Relaxed structures from a DFT study of the reaction SiH3CH3(g) → SiH2CH3* + H* (dissociative adsorption) at the two atoms of one dimer (bare Ge and bare Ge) on clean Si(001)-2×1, with its top three layers of Ge

They can include metastable forms and reference structures, such as a clean host or a free molecule. Learned potentials proposed many of the starting structures, and made any amorphous part.

A slab (CGe48H38Si65), relaxed in r2SCAN+rVV10 with the first 64 atoms held:
152
Lattice="15.3748 0 0 0 15.3748 0 0 0 27.5" pbc="T T F"
H 1.922 0.789 6
H 5.766 0.789 6
H 9.609 0.789 6
H 13.453 0.789 6
H 1.922 3.055 6
H 5.766 3.055 6
H 9.609 3.055 6
H 13.453 3.055 6
H 1.922 4.633 6
H 5.766 4.633 6
H 9.609 4.633 6
H 13.453 4.633 6
H 1.922 6.899 6
H 5.766 6.899 6
H 9.609 6.899 6
H 13.453 6.899 6
H 1.922 8.476 6
H 5.766 8.476 6
H 9.609 8.476 6
H 13.453 8.476 6
H 1.922 10.742 6
H 5.766 10.742 6
H 9.609 10.742 6
H 13.453 10.742 6
H 1.922 12.32 6
H 5.766 12.32 6
H 9.609 12.32 6
H 13.453 12.32 6
H 1.922 14.586 6
H 5.766 14.586 6
H 9.609 14.586 6
H 13.453 14.586 6
Si 1.922 1.922 6.968
Si 5.766 1.922 6.968
Si 9.609 1.922 6.968
Si 13.453 1.922 6.968
Si 1.922 5.766 6.968
Si 5.766 5.766 6.968
Si 9.609 5.766 6.968
Si 13.453 5.766 6.968
Si 1.922 9.609 6.968
Si 5.766 9.609 6.968
Si 9.609 9.609 6.968
Si 13.453 9.609 6.968
Si 1.922 13.453 6.968
Si 5.766 13.453 6.968
Si 9.609 13.453 6.968
Si 13.453 13.453 6.968
Si 0 1.922 8.327
Si 3.844 1.922 8.327
Si 7.687 1.922 8.327
Si 11.531 1.922 8.327
Si 0 5.766 8.327
Si 3.844 5.766 8.327
Si 7.687 5.766 8.327
Si 11.531 5.766 8.327
Si 0 9.609 8.327
Si 3.844 9.609 8.327
Si 7.687 9.609 8.327
Si 11.531 9.609 8.327
Si 0 13.453 8.327
Si 3.844 13.453 8.327
Si 7.687 13.453 8.327
Si 11.531 13.453 8.327
Si 3.861 -0.001 9.68
Si 7.647 0 9.691
Si 11.547 0 9.681
Si 15.332 0 9.691
Si 3.885 3.843 9.689
Si 7.673 3.842 9.678
Si 11.572 3.845 9.692
Si 15.356 3.844 9.682
Si 3.859 7.687 9.68
Si 7.648 7.687 9.688
Si 11.547 7.687 9.681
Si 15.332 7.687 9.691
Si 3.885 11.532 9.688
Si 7.671 11.534 9.676
Si 11.571 11.53 9.692
Si 15.356 11.531 9.682
Si 1.912 0.001 10.964
Si 9.6 -0.001 10.969
Si 1.932 3.844 10.965
Si 9.616 3.847 10.967
Si 1.911 7.687 10.967
Si 9.6 7.686 10.965
Si 1.931 11.533 10.964
Si 9.614 11.532 10.964
Si 5.744 -0.001 11.108
Si 13.429 -0.001 11.11
Si 5.791 3.839 11.102
Si 13.475 3.847 11.114
Si 5.744 7.687 11.102
Si 13.43 7.687 11.112
Si 5.791 11.535 11.101
Si 13.474 11.528 11.113
Ge 1.922 1.922 12.338
Ge 9.609 1.923 12.339
Ge 1.926 5.764 12.342
Ge 9.621 5.765 12.342
Ge 1.926 9.611 12.339
Ge 9.615 9.613 12.331
Ge 1.922 13.454 12.338
Ge 9.611 13.451 12.345
Ge 5.768 1.921 12.543
Ge 13.451 1.922 12.546
Ge 5.78 5.761 12.53
Ge 5.779 9.614 12.531
Ge 5.77 13.453 12.544
Ge 13.451 13.451 12.548
Ge 13.452 5.769 12.557
Ge 13.45 9.605 12.554
Ge 3.786 2.063 13.949
Ge 3.804 5.617 13.941
Ge 7.751 5.915 13.944
Ge 7.753 9.461 13.94
Ge 11.45 9.742 13.936
Ge 3.802 9.763 13.938
Ge 3.787 13.318 13.949
Ge 0.06 1.782 13.951
Ge 7.748 1.782 13.953
Ge 11.47 2.056 13.954
Ge 11.459 5.628 13.953
Ge 0.065 5.906 13.959
Ge 0.064 9.472 13.955
Ge 11.474 13.308 13.963
Ge 0.06 13.592 13.952
Ge 7.748 13.587 13.958
Ge 2.913 7.69 14.744
Ge 2.867 0.003 14.773
Ge 0.983 3.842 14.774
Ge 8.659 3.849 14.765
Ge 0.983 11.533 14.773
Ge 8.666 11.522 14.77
Ge 10.552 15.37 14.777
Ge 10.591 7.689 14.884
Ge 0.507 0.001 15.641
Ge 8.192 0 15.641
Ge 3.345 3.845 15.637
Ge 11.015 3.841 15.634
Ge 0.572 7.694 15.624
Ge 8.161 7.69 15.646
Ge 3.345 11.533 15.637
Ge 11.025 11.511 15.637
H 11.236 7.693 16.68
H 13.607 5.852 16.843
H 13.288 8.925 16.918
Si 12.46 7.899 17.587
C 13.286 6.254 17.806
H 12.609 5.536 18.27
H 14.172 6.365 18.435
H 11.866 8.432 18.836

A slab (CGe48H38Si65), relaxed in r2SCAN+rVV10 with the first 64 atoms held:
152
Lattice="15.3748 0 0 0 15.3748 0 0 0 27.5" pbc="T T F"
H 1.922 0.789 6
H 5.766 0.789 6
H 9.609 0.789 6
H 13.453 0.789 6
H 1.922 3.055 6
H 5.766 3.055 6
H 9.609 3.055 6
H 13.453 3.055 6
H 1.922 4.633 6
H 5.766 4.633 6
H 9.609 4.633 6
H 13.453 4.633 6
H 1.922 6.899 6
H 5.766 6.899 6
H 9.609 6.899 6
H 13.453 6.899 6
H 1.922 8.476 6
H 5.766 8.476 6
H 9.609 8.476 6
H 13.453 8.476 6
H 1.922 10.742 6
H 5.766 10.742 6
H 9.609 10.742 6
H 13.453 10.742 6
H 1.922 12.32 6
H 5.766 12.32 6
H 9.609 12.32 6
H 13.453 12.32 6
H 1.922 14.586 6
H 5.766 14.586 6
H 9.609 14.586 6
H 13.453 14.586 6
Si 1.922 1.922 6.968
Si 5.766 1.922 6.968
Si 9.609 1.922 6.968
Si 13.453 1.922 6.968
Si 1.922 5.766 6.968
Si 5.766 5.766 6.968
Si 9.609 5.766 6.968
Si 13.453 5.766 6.968
Si 1.922 9.609 6.968
Si 5.766 9.609 6.968
Si 9.609 9.609 6.968
Si 13.453 9.609 6.968
Si 1.922 13.453 6.968
Si 5.766 13.453 6.968
Si 9.609 13.453 6.968
Si 13.453 13.453 6.968
Si 0 1.922 8.327
Si 3.844 1.922 8.327
Si 7.687 1.922 8.327
Si 11.531 1.922 8.327
Si 0 5.766 8.327
Si 3.844 5.766 8.327
Si 7.687 5.766 8.327
Si 11.531 5.766 8.327
Si 0 9.609 8.327
Si 3.844 9.609 8.327
Si 7.687 9.609 8.327
Si 11.531 9.609 8.327
Si 0 13.453 8.327
Si 3.844 13.453 8.327
Si 7.687 13.453 8.327
Si 11.531 13.453 8.327
Si 3.862 0 9.681
Si 7.646 0.001 9.69
Si 11.547 0 9.681
Si 15.333 0.001 9.689
Si 3.887 3.843 9.69
Si 7.67 3.842 9.678
Si 11.57 3.843 9.691
Si 15.358 3.844 9.681
Si 3.862 7.688 9.681
Si 7.647 7.688 9.689
Si 11.546 7.688 9.68
Si 15.332 7.688 9.69
Si 3.886 11.53 9.691
Si 7.669 11.533 9.678
Si 11.569 11.53 9.691
Si 15.357 11.531 9.681
Si 1.913 0 10.964
Si 9.599 0.003 10.967
Si 1.933 3.843 10.964
Si 9.614 3.847 10.965
Si 1.912 7.688 10.965
Si 9.599 7.69 10.966
Si 1.931 11.532 10.965
Si 9.611 11.53 10.964
Si 5.744 0 11.11
Si 13.43 0.001 11.107
Si 5.791 3.842 11.107
Si 13.475 3.844 11.108
Si 5.746 7.687 11.108
Si 13.43 7.688 11.109
Si 5.79 11.529 11.109
Si 13.474 11.529 11.109
Ge 1.923 1.922 12.338
Ge 9.611 1.926 12.341
Ge 1.928 5.765 12.337
Ge 9.619 5.766 12.335
Ge 1.923 9.61 12.341
Ge 9.617 9.614 12.336
Ge 1.924 13.454 12.338
Ge 9.608 13.454 12.336
Ge 5.771 1.921 12.547
Ge 13.453 1.922 12.546
Ge 5.781 5.764 12.542
Ge 13.453 5.766 12.545
Ge 5.78 9.608 12.547
Ge 5.77 13.452 12.545
Ge 13.455 13.454 12.54
Ge 13.45 9.608 12.55
Ge 3.796 5.621 13.946
Ge 11.461 5.626 13.933
Ge 0.063 5.893 13.946
Ge 7.761 5.91 13.949
Ge 3.792 9.754 13.947
Ge 11.455 9.751 13.937
Ge 11.473 13.324 13.943
Ge 0.061 13.587 13.95
Ge 0.06 1.775 13.951
Ge 7.752 1.783 13.959
Ge 3.786 2.061 13.951
Ge 11.474 2.068 13.957
Ge 7.761 9.449 13.956
Ge 0.058 9.464 13.956
Ge 3.787 13.316 13.951
Ge 7.75 13.587 13.955
Ge 2.865 0 14.774
Ge 10.552 0.006 14.774
Ge 0.983 3.835 14.772
Ge 8.676 3.846 14.773
Ge 2.888 7.686 14.767
Ge 0.981 11.525 14.773
Ge 8.668 11.522 14.769
Ge 10.62 7.686 14.887
Ge 3.343 3.843 15.638
Ge 11.037 3.859 15.636
Ge 0.527 7.674 15.624
Ge 3.341 11.532 15.637
Ge 11.029 11.541 15.62
Ge 0.505 15.368 15.639
Ge 8.193 15.371 15.641
Ge 8.19 7.675 15.659
H 11.642 7.578 16.506
H 13.314 9.895 17.383
Si 11.564 8.25 17.892
H 10.379 9.132 17.869
H 14.01 8.465 18.167
C 13.162 9.15 18.167
H 11.347 7.109 18.812
H 13.127 9.669 19.128

A slab (CGe48H38Si65), relaxed in r2SCAN+rVV10 with the first 64 atoms held:
152
Lattice="15.3748 0 0 0 15.3748 0 0 0 27.5" pbc="T T F"
H 1.922 0.789 6
H 5.766 0.789 6
H 9.609 0.789 6
H 13.453 0.789 6
H 1.922 3.055 6
H 5.766 3.055 6
H 9.609 3.055 6
H 13.453 3.055 6
H 1.922 4.633 6
H 5.766 4.633 6
H 9.609 4.633 6
H 13.453 4.633 6
H 1.922 6.899 6
H 5.766 6.899 6
H 9.609 6.899 6
H 13.453 6.899 6
H 1.922 8.476 6
H 5.766 8.476 6
H 9.609 8.476 6
H 13.453 8.476 6
H 1.922 10.742 6
H 5.766 10.742 6
H 9.609 10.742 6
H 13.453 10.742 6
H 1.922 12.32 6
H 5.766 12.32 6
H 9.609 12.32 6
H 13.453 12.32 6
H 1.922 14.586 6
H 5.766 14.586 6
H 9.609 14.586 6
H 13.453 14.586 6
Si 1.922 1.922 6.968
Si 5.766 1.922 6.968
Si 9.609 1.922 6.968
Si 13.453 1.922 6.968
Si 1.922 5.766 6.968
Si 5.766 5.766 6.968
Si 9.609 5.766 6.968
Si 13.453 5.766 6.968
Si 1.922 9.609 6.968
Si 5.766 9.609 6.968
Si 9.609 9.609 6.968
Si 13.453 9.609 6.968
Si 1.922 13.453 6.968
Si 5.766 13.453 6.968
Si 9.609 13.453 6.968
Si 13.453 13.453 6.968
Si 0 1.922 8.327
Si 3.844 1.922 8.327
Si 7.687 1.922 8.327
Si 11.531 1.922 8.327
Si 0 5.766 8.327
Si 3.844 5.766 8.327
Si 7.687 5.766 8.327
Si 11.531 5.766 8.327
Si 0 9.609 8.327
Si 3.844 9.609 8.327
Si 7.687 9.609 8.327
Si 11.531 9.609 8.327
Si 0 13.453 8.327
Si 3.844 13.453 8.327
Si 7.687 13.453 8.327
Si 11.531 13.453 8.327
Si 3.86 0 9.681
Si 7.648 0 9.691
Si 15.332 0 9.69
Si 3.885 3.843 9.69
Si 7.672 3.844 9.68
Si 11.572 3.843 9.689
Si 15.357 3.844 9.682
Si 3.861 7.687 9.681
Si 7.648 7.687 9.691
Si 11.55 7.689 9.678
Si 15.332 7.687 9.691
Si 3.885 11.531 9.689
Si 7.671 11.531 9.681
Si 11.572 11.531 9.691
Si 15.356 11.531 9.681
Si 11.549 15.373 9.678
Si 1.912 0.001 10.965
Si 9.605 0.001 10.964
Si 1.932 3.845 10.966
Si 9.62 3.845 10.965
Si 1.912 7.686 10.965
Si 9.606 7.686 10.963
Si 1.93 11.532 10.965
Si 9.618 11.531 10.968
Si 5.743 0.001 11.108
Si 13.429 0 11.108
Si 5.788 3.843 11.108
Si 13.473 3.844 11.109
Si 5.743 7.686 11.108
Si 13.428 7.687 11.109
Si 5.787 11.531 11.107
Si 13.473 11.53 11.111
Ge 1.918 1.923 12.339
Ge 9.602 1.919 12.333
Ge 1.919 5.766 12.342
Ge 9.603 5.77 12.333
Ge 1.918 9.609 12.338
Ge 9.607 9.607 12.339
Ge 1.92 13.454 12.339
Ge 9.608 13.455 12.34
Ge 5.764 1.922 12.547
Ge 13.443 1.922 12.545
Ge 5.766 5.764 12.546
Ge 13.443 5.765 12.547
Ge 5.763 9.61 12.543
Ge 13.447 9.607 12.549
Ge 5.763 13.453 12.543
Ge 13.448 13.453 12.545
Ge 7.76 1.777 13.931
Ge 11.459 2.071 13.949
Ge 7.762 5.904 13.93
Ge 3.781 9.751 13.949
Ge 0.053 1.781 13.95
Ge 3.782 2.062 13.952
Ge 3.786 5.627 13.954
Ge 11.458 5.621 13.951
Ge 0.054 5.903 13.952
Ge 0.057 9.467 13.952
Ge 7.743 9.468 13.951
Ge 11.464 9.743 13.958
Ge 3.782 13.316 13.952
Ge 11.468 13.316 13.957
Ge 0.056 13.59 13.951
Ge 7.744 13.585 13.95
Ge 2.859 0.002 14.773
Ge 10.547 0.005 14.772
Ge 0.974 3.842 14.775
Ge 2.868 7.689 14.774
Ge 10.537 7.683 14.779
Ge 0.977 11.529 14.771
Ge 8.667 11.526 14.776
Ge 8.597 3.841 14.878
Ge 8.181 0.002 15.624
Ge 3.337 3.843 15.639
Ge 11.027 3.844 15.645
Ge 0.504 7.686 15.64
Ge 8.168 7.677 15.631
Ge 3.337 11.532 15.637
Ge 11.026 11.53 15.641
Ge 0.498 15.373 15.638
H 7.567 3.8 16.499
Si 7.906 4.063 17.98
H 8.777 5.257 17.999
H 9.618 2.305 18.171
H 8.023 1.686 18.626
H 6.579 4.372 18.565
C 8.692 2.544 18.695
H 8.931 2.715 19.748
